Crystal record: Ti4Co2CuIn4 (P2/m)

This crystal was built from Ti4Co2AgIn4 (P2/m; itself a constructed crystal) by replacing Ag by Cu.

Method
r2SCAN: meta-GGA DFT (VASP), gave the structure
PBEsol: plane-wave DFT (VASP), relaxed for itself
SevenNet-l3i5: machine-learned potential, relaxed for itself

Computing times, on virtual CPUs of a shared Intel Xeon server
Method | k-points | One run
r2SCAN (VASP) | 5×11×4 | not given
PBEsol (VASP) | 5×11×4 | not given
SevenNet-l3i5 | n/a | under 1 s on 1 CPU
PBEsol+DMFT (w2dynamics) | 12×6×4 | 14 min on 16 CPUs
One run is the wall time to compute the 11-atom cell from scratch, at fixed geometry with those k-points, plus any analysis of its bands, orbitals and charges, which differs between methods. DMFT's k-points and times are for primitive cells, which can have fewer atoms, and one run covers its bands and all the iterations of its loop.

The properties listed below are for a state with no moment on Co. The density of states is a broadened average over interpolated bands, and can be 20% or more from the value at the Fermi level itself.

Structure
The crystal is monoclinic (P2/m). Its primitive cell in JSON:
{"lattice_angstrom": [[7.113, 0.0, 0.0101], [0.0, 3.0755, 0.0], [-0.6243, 0.0, 8.5914]], "species": ["Ti", "Ti", "Ti", "Ti", "Co", "Co", "Cu", "In", "In", "In", "In"], "fractional": [[0.3013, 0.0, 0.5582], [0.6987, 0.0, 0.4418], [0.3229, 0.0, 0.1603], [0.6771, 0.0, 0.8397], [0.4265, 0.5, 0.3641], [0.5735, 0.5, 0.6359], [0.0, 0.5, 0.0], [0.0402, 0.5, 0.3217], [0.9598, 0.5, 0.6783], [0.3267, 0.5, 0.8663], [0.6733, 0.5, 0.1337]]}

Properties
Method | Formation energy (eV/atom) | Volume per atom (Å³) | Bulk modulus (GPa) | Density of states within 0.4 eV of E_F (states/eV per atom)
r2SCAN | −0.242 | 17.09 | n/a | 0.66
PBEsol | −0.266 | 16.67 | n/a | 0.73
SevenNet-l3i5 | −0.279 | 17.51 | 91 | n/a

It has no band gap in r2SCAN, and the states at the Fermi level are mainly Ti d and Co d. Dynamical mean-field theory (PBEsol+DMFT in w2dynamics; U = 7.3 eV and J = 0.88 eV on Co d; U = 3.7 eV and J = 0.57 eV on Ti d) describes the paramagnet at 600 K. Such results depend on U and J. The paramagnet is a Fermi liquid. It has a mass enhancement of 1.2 and no large unscreened d moment.

Stability
At 0 K, SevenNet-l3i5 finds no imaginary vibration in a supercell of 44 atoms.